Relaxed structures: P3221 SiO2(01-11) on F-43m CdSe(110)

3 cells of SiO2(01-11) on 4 of CdSe(110), with [11-2-3] along [1-1-2]; the film is strained by +3.2% and +2.4% in the plane and −0.9% along its normal. The learned potential PET-MAD placed the film on the substrate, for up to three pairs of terminations. DFT then relaxed up to 6 Å on each side of the interface, with the rest of the substrate held and the rest of the film rigid, and the same atoms of each slab alone.

The interface (44 Cd, 108 O, 44 Se and 54 Si atoms), relaxed in r2SCAN+rVV10:
250
Lattice="4.3211 6.1109 0 -12.9632 6.1109 0 0 0 56" pbc="T T F"
Se -2.155 1.693 6.92
Se -10.797 7.804 6.92
Se -6.476 7.804 6.92
Se -2.155 7.804 6.92
Cd 0.005 0.479 7.652
Cd -8.637 6.59 7.652
Cd -4.316 6.59 7.652
Cd 0.005 6.59 7.652
Cd -6.477 3.071 9.144
Cd -2.156 3.071 9.144
Cd 2.165 3.071 9.144
Cd -6.477 9.182 9.144
Se -8.639 4.598 9.314
Se -4.318 4.598 9.314
Se 0.003 4.598 9.314
Se -8.639 10.708 9.314
Se -2.156 1.574 11.382
Se -10.798 7.685 11.382
Se -6.477 7.685 11.382
Se -2.156 7.685 11.382
Cd 0.005 0.041 11.471
Cd -8.637 6.152 11.471
Cd -4.316 6.152 11.471
Cd 0.005 6.152 11.471
Cd -6.482 3.055 13.576
Cd -2.16 3.055 13.576
Cd 2.16 3.055 13.576
Se -8.642 4.583 13.576
Se -4.321 4.583 13.576
Se 0 4.583 13.576
Cd -6.482 9.166 13.576
Se -8.642 10.694 13.576
Cd 0 0 15.737
Se -2.16 1.528 15.737
Cd -8.642 6.111 15.737
Cd -4.321 6.111 15.737
Cd 0 6.111 15.737
Se -10.803 7.639 15.737
Se -6.482 7.639 15.737
Se -2.16 7.639 15.737
Cd -6.482 3.055 17.897
Cd -2.16 3.055 17.897
Cd 2.16 3.055 17.897
Se -8.642 4.583 17.897
Se -4.321 4.583 17.897
Se 0 4.583 17.897
Cd -6.482 9.166 17.897
Se -8.642 10.694 17.897
Cd 0 0 20.058
Se -2.16 1.528 20.058
Cd -8.642 6.111 20.058
Cd -4.321 6.111 20.058
Cd 0 6.111 20.058
Se -10.803 7.639 20.058
Se -6.482 7.639 20.058
Se -2.16 7.639 20.058
Cd -6.482 3.055 22.218
Cd -2.16 3.055 22.218
Cd 2.16 3.055 22.218
Se -8.642 4.583 22.218
Se -4.321 4.583 22.218
Se 0 4.583 22.218
Cd -6.482 9.166 22.218
Se -8.642 10.694 22.218
Cd 4.226 6.149 24.349
Cd -8.688 6.191 24.316
Se -6.439 7.552 24.261
Se -2.184 1.628 24.376
Cd -4.299 6.008 24.44
Cd 0.055 6.114 24.371
Se -2.154 7.582 24.423
Se -10.889 7.656 24.462
Cd -6.505 9.199 26.285
Se -8.774 10.54 26.32
Se -8.593 4.53 26.351
Cd -2.037 3.215 26.487
Se -4.362 4.519 26.649
Cd -2.207 9.082 26.612
Se 0.118 4.793 26.679
Cd 2.07 2.93 26.764
Cd -8.092 6.059 28.398
Se -1.485 1.808 28.543
Cd -4.885 6.351 28.475
Cd 0.577 6.647 28.452
Se -6.674 8.185 28.605
Cd -8.832 11.747 28.648
Se -10.654 6.851 28.652
Se -2.545 7.604 28.914
O -6.534 5.274 29.851
O -9.453 10.327 30.115
O 0.156 7.042 30.484
Si -10.38 6.802 30.906
Si -3.116 8.424 30.979
O -4.607 9.051 31.077
O -4.324 4.908 31.18
Si -5.974 4.859 31.267
Si -8.859 9.525 31.324
O -1.573 0.889 31.398
O -9.794 5.37 31.416
O -7.229 9.46 31.358
O -11.899 6.852 31.471
O -9.43 7.976 31.451
O -6.374 3.327 31.647
O -1.694 4.884 31.71
Si 1.148 6.937 31.674
Si -5.768 9.922 31.802
Si -3.145 5.535 32.046
O -3.098 7.123 31.955
Si -0.241 1.366 32.131
O -0.007 2.977 32.204
Si -0.368 4.481 32.483
O 0.853 5.484 32.453
O -6.397 5.774 32.572
O -3.395 1.955 32.848
O -9.249 10.184 32.79
O -5.705 9.691 33.421
O -3.331 5.13 33.617
O -0.369 0.902 33.662
Si -6.654 5.983 34.151
O -0.754 4.627 34.306
Si -9.506 10.009 34.348
Si -3.743 1.929 34.402
O -8.233 6.163 34.487
O -3.583 8.708 34.546
O 1.854 4.117 34.63
O -10.849 6.526 34.551
O -0.98 8.331 34.622
O -5.832 7.294 34.665
Si -5.2 8.797 34.661
Si -2.443 4.553 34.797
Si -12.433 6.479 34.869
O -9.148 8.555 34.925
O -6.206 4.652 34.994
O -2.777 3.025 35.14
O 0.91 6.612 35.087
Si -6.529 3.079 35.222
Si 0.716 5.043 35.229
Si -9.427 6.99 35.181
O -8.635 11.091 35.207
O 0.196 1.41 36.058
O -2.685 5.484 36.058
O -5.566 9.558 36.058
O 0.559 4.72 36.792
O -9.524 6.757 36.792
O -2.322 8.794 36.792
Si -0.097 1.369 37.647
Si -2.977 5.443 37.647
Si -5.858 9.517 37.647
O -4.295 2.054 37.814
O -7.176 6.128 37.814
O -10.057 10.202 37.814
O -1.688 1.539 37.899
O -4.569 5.613 37.899
O -7.45 9.687 37.899
Si 1.301 4.08 38.072
Si -8.781 6.117 38.072
Si -1.58 8.154 38.072
O -2.513 4.014 38.24
O -12.595 6.051 38.24
O -5.393 8.088 38.24
O 0.751 2.572 38.331
O -9.332 4.609 38.331
O -2.13 6.646 38.331
Si -2.879 2.456 38.494
Si -5.759 6.53 38.494
Si -8.64 10.604 38.494
O -6.252 2.961 39.35
O 0.949 4.998 39.35
O -9.133 7.035 39.35
O -3.009 2.197 40.084
O -5.889 6.271 40.084
O -8.77 10.345 40.084
Si 0.657 4.957 40.939
Si -9.426 6.994 40.939
Si -2.224 9.031 40.939
O -0.661 1.568 41.106
O -3.542 5.642 41.106
O -6.423 9.716 41.106
O -0.935 5.128 41.191
O -11.017 7.164 41.191
O -3.816 9.201 41.191
Si -2.267 1.558 41.364
Si -5.147 5.631 41.364
Si -8.028 9.705 41.364
O 1.122 3.528 41.532
O -8.961 5.565 41.532
O -1.759 7.602 41.532
O -5.697 4.123 41.623
O 1.505 6.16 41.623
O -8.578 8.197 41.623
Si 0.755 1.97 41.786
Si -2.125 6.044 41.786
Si -5.006 10.118 41.786
O -2.618 2.475 42.642
O -5.499 6.549 42.642
O -8.38 10.623 42.642
O 0.625 1.712 43.376
O -2.255 5.786 43.376
O -5.136 9.86 43.376
Si -2.986 2.447 44.21
O 0.103 5.045 44.243
Si -5.867 6.521 44.21
O -9.979 7.083 44.243
O -2.777 9.119 44.243
Si -8.748 10.595 44.21
O -4.532 2.768 44.347
O 2.669 4.805 44.347
O -7.413 6.842 44.347
Si -1.45 5.202 44.624
Si -11.533 7.239 44.624
Si -4.331 9.277 44.624
O -5.469 5.11 44.837
O 1.733 7.147 44.837
O -8.349 9.184 44.837
Si -5.771 3.521 45.057
O -2.119 3.667 45.134
Si 1.431 5.558 45.057
Si -8.652 7.595 45.057
O -5 7.741 45.134
O -7.88 11.815 45.134
O 1.253 2.184 45.791
O -8.829 4.221 45.791
O -1.627 6.258 45.791
O -5.97 3.174 46.586
O 1.232 5.211 46.586
O -8.851 7.248 46.586
O -3.537 2.53 47.147
Si -2.152 3.271 47.073
O -6.417 6.604 47.147
Si -5.033 7.345 47.073
O -9.298 10.678 47.147
Si -7.913 11.419 47.073
Si 0.747 2.168 47.344
O -0.86 2.385 47.251
Si -2.134 6.242 47.344
O -3.74 6.459 47.251
Si -5.015 10.316 47.344
O -6.621 10.533 47.251
O -1.948 4.687 47.767
O -12.031 6.724 47.767
O -4.829 8.761 47.767
Si -5.052 2.728 47.918
Si 2.15 4.765 47.918
Si -7.933 6.802 47.918
O 1.568 3.229 48.182
O -8.514 5.266 48.182
O -1.312 7.303 48.182
O -5.006 3.727 49.078
O 2.195 5.764 49.078
O -7.887 7.801 49.078

The strained slab of P3221 SiO2(01-11) alone (108 O and 54 Si atoms), relaxed in r2SCAN+rVV10:
162
Lattice="4.3211 6.1109 0 -12.9632 6.1109 0 0 0 32" pbc="T T F"
O -9.931 9.441 6.719
O -6.733 3.841 6.803
O 0.047 7.473 6.755
O -1.571 1.146 7.551
O -7.288 9.152 7.595
O -4.337 4.806 7.673
O -2.918 7.091 7.662
Si -3.014 8.704 7.738
Si 1.097 7.165 7.815
O -4.612 8.932 7.796
Si -8.941 9.168 7.838
O -1.646 4.813 7.934
O -11.851 6.89 7.96
Si -5.862 4.452 8.066
Si -3.037 5.594 8.217
Si -5.962 9.604 8.349
Si -0.287 1.473 8.411
O -10.009 5.107 8.374
O 0.104 3.041 8.609
O 0.904 5.63 8.575
Si -10.431 6.606 8.608
O -9.263 7.654 8.624
Si -0.251 4.575 8.66
O -6.336 3.128 8.973
O -6.378 5.726 8.986
O -3.335 2.02 9.176
O -9.01 10.161 9.197
O -0.472 0.928 9.943
O -3.122 5.482 9.86
O -6.069 9.21 9.915
O -0.664 4.763 10.603
Si -6.667 5.873 10.582
O -10.841 6.675 10.616
Si -3.661 1.95 10.718
Si -9.427 10.055 10.714
O -8.26 6.137 10.85
O 1.934 4.189 10.945
O -3.646 8.515 10.913
Si -2.365 4.698 11.032
Si -12.498 6.552 11.126
O -0.906 8.167 11.091
Si -5.25 8.568 11.125
O -2.763 3.172 11.341
O -6.273 4.505 11.333
O -5.813 7.052 11.302
O 1.113 6.663 11.429
O -9.126 8.617 11.389
Si 0.772 5.11 11.544
Si -9.39 7.053 11.513
Si -2.214 9.029 11.496
O -8.535 11.152 11.548
O 0.183 1.413 12.368
O -2.698 5.487 12.368
O -5.579 9.561 12.368
O 0.546 4.723 13.102
O -9.537 6.76 13.102
O -2.335 8.797 13.102
Si -0.11 1.372 13.957
Si -2.991 5.446 13.957
Si -5.871 9.52 13.957
O -4.309 2.058 14.124
O 2.893 4.094 14.124
O -7.189 6.131 14.124
O -1.702 1.543 14.208
O -4.582 5.617 14.208
O -7.463 9.691 14.208
Si 1.288 4.084 14.382
Si -8.795 6.121 14.382
Si -1.593 8.158 14.382
O 0.738 2.575 14.641
O -2.526 4.017 14.55
O -9.345 4.612 14.641
O -12.608 6.054 14.55
O -2.143 6.649 14.641
O -5.407 8.091 14.55
Si -2.892 2.459 14.804
Si -5.773 6.533 14.804
Si -8.653 10.607 14.804
O -6.266 2.964 15.66
O 0.936 5.001 15.66
O -9.146 7.038 15.66
O -3.022 2.201 16.394
O -5.903 6.275 16.394
O -8.783 10.349 16.394
Si 0.644 4.961 17.249
Si -9.439 6.998 17.249
Si -2.237 9.035 17.249
O -0.675 1.572 17.416
O -3.555 5.646 17.416
O -6.436 9.72 17.416
O -0.948 5.131 17.5
O -11.031 7.168 17.5
O -3.829 9.205 17.5
Si -2.28 1.561 17.674
Si -5.16 5.635 17.674
Si -8.041 9.709 17.674
O 1.108 3.531 17.842
O -8.974 5.568 17.842
O -1.772 7.605 17.842
O -5.711 4.127 17.933
O 1.491 6.163 17.933
O -8.591 8.2 17.933
Si 0.742 1.973 18.096
Si -2.138 6.048 18.096
Si -5.019 10.121 18.096
O -2.632 2.479 18.952
O -5.512 6.553 18.952
O -8.393 10.627 18.952
O 0.612 1.715 19.686
O -2.268 5.789 19.686
O -5.149 9.863 19.686
Si -3 2.451 20.52
Si -5.88 6.525 20.52
Si -8.761 10.598 20.52
O 0.09 5.049 20.553
O -9.992 7.086 20.553
O -2.791 9.123 20.553
O -4.546 2.772 20.657
O 2.656 4.809 20.657
O -7.426 6.846 20.657
Si -1.463 5.206 20.933
Si -11.546 7.243 20.933
Si -4.344 9.28 20.933
O -5.482 5.114 21.147
O 1.72 7.151 21.147
O -8.363 9.188 21.147
Si -5.784 3.524 21.367
O -2.132 3.67 21.444
Si 1.418 5.561 21.367
Si -8.665 7.598 21.367
O -5.013 7.744 21.444
O -7.894 11.818 21.444
O 1.24 2.187 22.101
O -8.843 4.224 22.101
O -1.641 6.261 22.101
O -5.983 3.177 22.896
O 1.219 5.214 22.896
O -8.864 7.251 22.896
Si -2.165 3.274 23.383
Si -5.046 7.348 23.383
Si -7.927 11.422 23.383
O -3.55 2.533 23.457
O -6.431 6.607 23.457
O -9.311 10.681 23.457
O -0.873 2.389 23.561
O -3.754 6.463 23.561
O -6.634 10.537 23.561
Si 0.733 2.171 23.654
Si -2.147 6.245 23.654
Si -5.028 10.319 23.654
O -1.962 4.69 24.077
O -12.044 6.727 24.077
O -4.842 8.764 24.077
Si -5.066 2.732 24.227
Si 2.136 4.769 24.227
Si -7.946 6.806 24.227
O 1.555 3.232 24.492
O -8.527 5.269 24.492
O -1.326 7.306 24.492
O -5.02 3.73 25.388
O 2.182 5.767 25.388
O -7.9 7.804 25.388
